Relaxed structures: I4/mmm SrO2(001) on Pnma SrSnO3(010)

5 cells of SrO2(001) on 2 of SrSnO3(010), with [2-10] along [101]; the film is strained by +2.4% and +2.4% in the plane and −1.0% along its normal. The learned potential PET-MAD placed the film on the substrate, for up to three pairs of terminations. DFT then relaxed up to 6 Å on each side of the interface, with the rest of the substrate held and the rest of the film rigid, and the same atoms of each slab alone.

The interface (120 O, 20 Sn and 50 Sr atoms), relaxed in r2SCAN+rVV10:
190
Lattice="5.7181 5.7189 0 -5.7181 5.7189 0 0 0 51.84" pbc="T T F"
O 2.564 2.946 6.698
O -5.422 5.806 6.697
O 0.296 5.806 6.697
O 2.564 8.664 6.698
Sr 0.093 2.667 6.872
Sr -2.945 5.524 6.873
Sr 2.773 5.524 6.873
Sr 0.093 8.386 6.872
O -1.177 4.031 8.493
O -1.682 6.889 8.497
O 4.036 6.889 8.497
O -1.177 9.75 8.493
Sn -0.009 5.705 8.71
Sn -2.849 8.565 8.711
Sn 2.87 8.565 8.711
Sn -0.009 11.425 8.71
O 1.186 1.665 8.99
O -4.045 4.523 8.988
O 1.673 4.523 8.988
O 1.186 7.384 8.99
O -2.487 2.777 10.74
O -0.372 5.635 10.739
O 5.347 5.635 10.739
O -2.487 8.496 10.74
Sr 0.024 3.024 10.767
Sr -2.881 5.88 10.768
Sr 2.837 5.88 10.768
Sr 0.024 8.742 10.767
O 1.242 1.615 12.479
O -4.101 4.475 12.479
O 1.617 4.475 12.479
O 1.242 7.334 12.479
Sn 0 0 12.761
Sn -2.859 2.859 12.761
Sn 2.859 2.86 12.761
Sn 0 5.719 12.761
O -1.242 4.103 13.044
O -1.617 6.963 13.044
O 4.101 6.963 13.044
O -1.242 9.822 13.044
Sr -0.029 2.712 14.782
O 2.479 2.93 14.782
Sr -2.83 5.571 14.782
Sr 2.888 5.571 14.782
O -5.338 5.79 14.782
O 0.38 5.79 14.782
Sr -0.029 8.431 14.782
O 2.479 8.649 14.782
O -1.242 4.103 16.52
O -1.617 6.963 16.52
O 4.101 6.963 16.52
O -1.242 9.822 16.52
Sn 0 0 16.802
Sn -2.859 2.859 16.802
Sn 2.859 2.86 16.802
Sn 0 5.719 16.802
O 1.242 1.615 17.084
O -4.101 4.475 17.084
O 1.617 4.475 17.084
O 1.242 7.334 17.084
O -2.479 2.789 18.822
Sr 0.029 3.007 18.822
O -0.38 5.648 18.822
O 5.338 5.648 18.822
Sr -2.888 5.867 18.822
Sr 2.83 5.867 18.822
O -2.479 8.508 18.822
Sr 0.029 8.726 18.822
O -4.106 4.459 20.494
O 1.258 1.633 20.555
O 1.61 4.475 20.582
O 1.246 7.306 20.552
Sn -5.699 5.718 20.823
Sn -0.013 5.72 20.843
Sn 2.85 8.575 20.826
Sn 2.87 2.875 20.853
O -1.265 4.114 21.114
O 4.119 6.965 21.11
O -1.229 9.828 21.129
O -1.611 6.982 21.154
Sr 0.015 2.747 22.838
Sr 2.848 5.628 22.848
O -5.191 5.767 22.792
O 2.4 8.602 22.813
O 2.517 3.004 22.909
Sr -2.751 5.568 22.906
O 0.304 5.735 22.893
Sr -0.079 8.426 22.925
O 4.26 7.027 24.337
O -1.365 4.111 24.488
O -1.3 9.994 24.509
Sn -5.595 5.723 24.741
O -1.556 7.084 24.717
Sn 2.857 8.456 24.775
Sn 2.862 2.96 24.935
Sn -0.09 5.651 24.91
O 1.194 1.71 25.099
O 1.394 7.096 25.128
O -4.069 4.394 25.165
O 1.432 4.391 25.436
O 3.522 3.633 26.936
O 3.95 7.423 26.86
O -0.922 5.133 26.96
Sr 0.417 2.846 27.345
O -4.16 6.33 27.425
Sr 1.908 6.109 27.484
O 0.662 8.25 27.479
Sr -3.087 3.972 27.932
Sr -1.661 7.271 28.073
Sr -0.556 10.828 28.135
O 2.703 3.743 28.186
O -0.278 5.141 28.315
O 3.912 7.489 28.366
O -4.011 6 28.861
O 0.375 8.73 28.855
O 0.56 2.792 30.426
O -2.733 3.861 30.443
O 1.684 6.159 30.423
O 4.877 5.129 30.48
O -1.76 7.292 30.46
Sr 2.803 3.886 31.203
Sr -0.549 5.03 31.165
Sr -4.012 6.217 31.234
Sr 3.99 7.372 31.199
Sr 0.585 8.436 31.225
O 0.586 2.757 31.927
O -2.845 3.901 31.927
O 1.729 6.189 31.927
O -1.702 7.332 31.927
O -0.558 10.764 31.927
O 2.873 3.9 33.718
O -0.558 5.044 33.718
O -3.989 6.188 33.718
O 4.016 7.332 33.718
O 0.585 8.476 33.718
Sr 0.585 2.757 34.466
Sr -2.846 3.901 34.466
Sr 1.729 6.189 34.466
Sr -1.702 7.332 34.466
Sr -0.558 10.764 34.466
O 2.873 3.901 35.215
O -0.558 5.045 35.215
O -3.989 6.189 35.215
O 4.017 7.332 35.215
O 0.586 8.476 35.215
O 0.586 2.757 37.006
O -2.845 3.9 37.006
O 1.729 6.188 37.006
O -1.702 7.332 37.006
O -0.558 10.763 37.006
Sr 2.873 3.901 37.754
Sr -0.558 5.045 37.754
Sr -3.989 6.189 37.754
Sr 4.016 7.332 37.754
Sr 0.585 8.476 37.754
O 0.586 2.757 38.502
O -2.845 3.901 38.502
O 1.729 6.189 38.502
O -1.702 7.332 38.502
O -0.558 10.764 38.502
O 2.873 3.9 40.294
O -0.558 5.044 40.294
O -3.989 6.188 40.294
O 4.016 7.332 40.294
O 0.585 8.476 40.294
Sr 0.569 2.757 41.034
Sr -2.862 3.901 41.034
Sr 1.713 6.189 41.034
Sr -1.718 7.332 41.034
Sr -0.574 10.764 41.034
O 2.852 3.905 41.782
O -0.579 5.048 41.782
O -4.01 6.192 41.782
O 3.995 7.336 41.782
O 0.565 8.48 41.782
O 0.578 2.755 43.581
O -2.853 3.899 43.581
O 1.721 6.187 43.581
O -1.71 7.33 43.581
O -0.566 10.762 43.581
Sr 2.859 3.894 44.291
Sr -0.572 5.038 44.291
Sr -4.003 6.181 44.291
Sr 4.002 7.325 44.291
Sr 0.571 8.469 44.291
O 0.57 2.748 45.087
O -2.861 3.892 45.087
O 1.714 6.18 45.087
O -1.717 7.323 45.087
O -0.574 10.755 45.087

The strained slab of I4/mmm SrO2(001) alone (60 O and 30 Sr atoms), relaxed in r2SCAN+rVV10:
90
Lattice="5.7181 5.7189 0 -5.7181 5.7189 0 0 0 32" pbc="T T F"
O 2.864 3.926 7.041
O -0.566 5.067 7.041
O -3.992 6.213 7.042
O 4.012 7.355 7.042
O 0.578 8.498 7.042
Sr 0.583 2.777 7.841
Sr -2.848 3.921 7.841
Sr 1.726 6.208 7.841
Sr -1.705 7.353 7.841
Sr -0.561 10.784 7.842
O 2.869 3.923 8.541
O -0.562 5.07 8.541
O -3.998 6.212 8.542
O 4.009 7.357 8.542
O 0.581 8.502 8.542
O 0.539 2.819 10.337
O -2.892 3.963 10.337
O 1.683 6.248 10.337
O -1.747 7.393 10.337
O -0.606 10.825 10.337
Sr 2.87 3.924 11.071
Sr -0.56 5.067 11.071
Sr -3.991 6.211 11.071
Sr 4.014 7.355 11.072
Sr 0.583 8.498 11.07
O 0.621 2.75 11.815
O -2.81 3.894 11.815
O 1.765 6.181 11.815
O -1.666 7.325 11.815
O -0.522 10.756 11.815
O 2.908 3.893 13.607
O -0.523 5.037 13.607
O -3.954 6.181 13.607
O 4.052 7.324 13.607
O 0.621 8.468 13.607
Sr 0.621 2.75 14.354
Sr -2.81 3.894 14.354
Sr 1.764 6.181 14.354
Sr -1.667 7.325 14.354
Sr -0.523 10.756 14.354
O 2.908 3.894 15.103
O -0.522 5.037 15.103
O -3.953 6.181 15.103
O 4.052 7.325 15.103
O 0.621 8.469 15.103
O 0.621 2.749 16.894
O -2.81 3.893 16.894
O 1.764 6.181 16.894
O -1.666 7.324 16.894
O -0.523 10.756 16.894
Sr 2.908 3.894 17.642
Sr -0.523 5.037 17.642
Sr -3.954 6.181 17.642
Sr 4.052 7.325 17.642
Sr 0.621 8.469 17.642
O 0.621 2.75 18.39
O -2.81 3.894 18.39
O 1.765 6.181 18.39
O -1.666 7.325 18.39
O -0.522 10.756 18.39
O 2.908 3.893 20.182
O -0.523 5.037 20.182
O -3.954 6.181 20.182
O 4.052 7.324 20.182
O 0.621 8.468 20.182
Sr 0.605 2.75 20.922
Sr -2.826 3.894 20.922
Sr 1.748 6.181 20.922
Sr -1.682 7.325 20.922
Sr -0.539 10.756 20.922
O 2.887 3.897 21.67
O -0.544 5.041 21.67
O -3.975 6.185 21.67
O 4.031 7.329 21.67
O 0.6 8.473 21.67
O 0.613 2.748 23.469
O -2.818 3.892 23.469
O 1.757 6.179 23.469
O -1.674 7.323 23.469
O -0.531 10.755 23.469
Sr 2.894 3.886 24.179
Sr -0.537 5.03 24.179
Sr -3.968 6.174 24.179
Sr 4.038 7.318 24.179
Sr 0.607 8.462 24.179
O 0.606 2.741 24.976
O -2.825 3.885 24.976
O 1.749 6.172 24.976
O -1.682 7.316 24.976
O -0.538 10.748 24.976

The interface (120 O, 20 Sn and 50 Sr atoms), relaxed in r2SCAN+rVV10:
190
Lattice="5.7181 5.7189 0 -5.7181 5.7189 0 0 0 51.84" pbc="T T F"
O 1.213 1.623 6.589
O -4.073 4.479 6.602
O 1.645 4.479 6.602
O 1.213 7.342 6.589
Sn 2.814 2.834 6.841
Sn -5.67 5.696 6.844
Sn 0.049 5.696 6.844
Sn 2.814 8.553 6.841
O -1.304 4.16 7.043
O -1.552 7.02 7.043
O 4.166 7.02 7.043
O -1.304 9.879 7.043
Sr -0.033 2.729 8.765
O 2.499 2.912 8.837
Sr -2.823 5.586 8.766
Sr 2.895 5.586 8.766
O -5.355 5.779 8.839
O 0.363 5.779 8.839
Sr -0.033 8.448 8.765
O 2.499 8.631 8.837
O -1.234 4.094 10.556
O -1.626 6.952 10.56
O 4.093 6.952 10.56
O -1.234 9.813 10.556
Sn -2.855 2.859 10.851
Sn -0.003 5.719 10.851
Sn 5.715 5.719 10.851
Sn -2.855 8.578 10.851
O 1.242 1.615 11.127
O -4.101 4.475 11.127
O 1.617 4.475 11.127
O 1.242 7.334 11.127
O -2.479 2.789 12.865
Sr 0.029 3.007 12.865
O -0.38 5.648 12.865
O 5.338 5.648 12.865
Sr -2.888 5.867 12.865
Sr 2.83 5.867 12.865
O -2.479 8.508 12.865
Sr 0.029 8.726 12.865
O 1.242 1.615 14.603
O -4.101 4.475 14.603
O 1.617 4.475 14.603
O 1.242 7.334 14.603
Sn 0 0 14.885
Sn -2.859 2.859 14.885
Sn 2.859 2.86 14.885
Sn 0 5.719 14.885
O -1.242 4.103 15.167
O -1.617 6.963 15.167
O 4.101 6.963 15.167
O -1.242 9.822 15.167
Sr -0.029 2.712 16.906
O 2.479 2.93 16.906
Sr -2.83 5.571 16.906
Sr 2.888 5.571 16.906
O -5.338 5.79 16.906
O 0.38 5.79 16.906
Sr -0.029 8.431 16.906
O 2.479 8.649 16.906
O -1.242 4.103 18.644
O -1.617 6.963 18.644
O 4.101 6.963 18.644
O -1.242 9.822 18.644
Sn 0 0 18.926
Sn -2.859 2.859 18.926
Sn 2.859 2.86 18.926
Sn 0 5.719 18.926
O 1.242 1.615 19.208
O -4.101 4.475 19.208
O 1.617 4.475 19.208
O 1.242 7.334 19.208
O -2.433 2.746 20.931
Sr 0.063 3.039 20.925
O -0.358 5.673 20.934
Sr -2.893 5.893 20.924
Sr 2.849 5.854 20.92
Sr -0.015 8.713 20.922
O 5.349 5.604 20.96
O -2.549 8.544 20.959
O 1.164 1.627 22.729
O -4.069 4.471 22.677
O 1.665 4.541 22.728
O 1.244 7.391 22.669
Sn -2.797 2.848 22.933
Sn 2.81 2.847 23.025
Sn -0.006 5.765 22.957
Sn 0.001 11.375 23.005
O -1.146 4.069 23.126
O -1.708 6.931 23.091
O 4.075 6.859 23.262
O -1.238 9.749 23.28
Sr -0.123 2.563 24.826
Sr 2.682 5.479 24.838
Sr -2.801 5.585 24.782
Sr 0.268 8.543 24.821
O -2.958 2.993 24.947
O 0.224 5.994 24.947
O 2.36 2.917 25.056
O -5.307 5.614 25.055
O 4.145 4.197 27.132
O -2.56 6.185 27.199
O -0.36 1.935 27.25
O 0.802 5.156 27.346
O 1.751 8.591 27.392
Sr 2.055 2.878 27.675
Sr -5.087 5.264 27.682
Sr -1.631 3.934 28.171
Sr -0.363 7.273 28.189
Sr 2.964 6.272 28.274
O -1.498 9.668 28.618
O -0.514 1.66 28.706
O -2.788 6.238 28.671
O 0.81 4.991 28.845
O 1.796 8.418 28.882
O 1.903 2.841 30.577
O -1.589 4.014 30.596
O -5.027 5.143 30.577
O 3.075 6.294 30.608
O -0.51 7.376 30.598
Sr -0.363 1.69 31.305
Sr 0.741 5.081 31.343
Sr -2.742 6.269 31.311
Sr 1.856 8.58 31.346
Sr -1.547 9.691 31.302
O 1.89 2.809 32.072
O -1.541 3.953 32.072
O -4.972 5.097 32.072
O 3.034 6.24 32.072
O -0.397 7.384 32.072
O -0.398 1.665 33.863
O 0.746 5.096 33.863
O -2.685 6.24 33.863
O 1.89 8.527 33.863
O -1.541 9.671 33.863
Sr 1.89 2.809 34.611
Sr -1.541 3.953 34.611
Sr -4.972 5.097 34.611
Sr 3.033 6.241 34.611
Sr -0.398 7.384 34.611
O -0.397 1.665 35.359
O 0.746 5.097 35.359
O -2.684 6.24 35.359
O 1.89 8.528 35.359
O -1.541 9.672 35.359
O 1.89 2.808 37.151
O -1.541 3.952 37.151
O -4.972 5.096 37.151
O 3.033 6.24 37.151
O -0.398 7.384 37.151
Sr -0.398 1.665 37.899
Sr 0.746 5.097 37.899
Sr -2.685 6.241 37.899
Sr 1.89 8.528 37.899
Sr -1.541 9.672 37.899
O 1.89 2.809 38.647
O -1.541 3.953 38.647
O -4.972 5.097 38.647
O 3.034 6.24 38.647
O -0.397 7.384 38.647
O -0.398 1.665 40.438
O 0.746 5.096 40.438
O -2.685 6.24 40.438
O 1.89 8.527 40.438
O -1.541 9.671 40.438
Sr 1.874 2.809 41.179
Sr -1.557 3.953 41.179
Sr -4.988 5.097 41.179
Sr 3.017 6.241 41.179
Sr -0.414 7.384 41.179
O -0.418 1.669 41.926
O 0.725 5.101 41.926
O -2.706 6.244 41.926
O 1.869 8.532 41.926
O -1.562 9.676 41.926
O 1.882 2.807 43.725
O -1.549 3.951 43.725
O -4.98 5.095 43.725
O 3.026 6.239 43.725
O -0.405 7.383 43.725
Sr -0.412 1.658 44.436
Sr 0.732 5.09 44.436
Sr -2.699 6.233 44.436
Sr 1.876 8.521 44.436
Sr -1.555 9.665 44.436
O 1.875 2.8 45.232
O -1.556 3.944 45.232
O -4.987 5.088 45.232
O 3.018 6.232 45.232
O -0.413 7.375 45.232
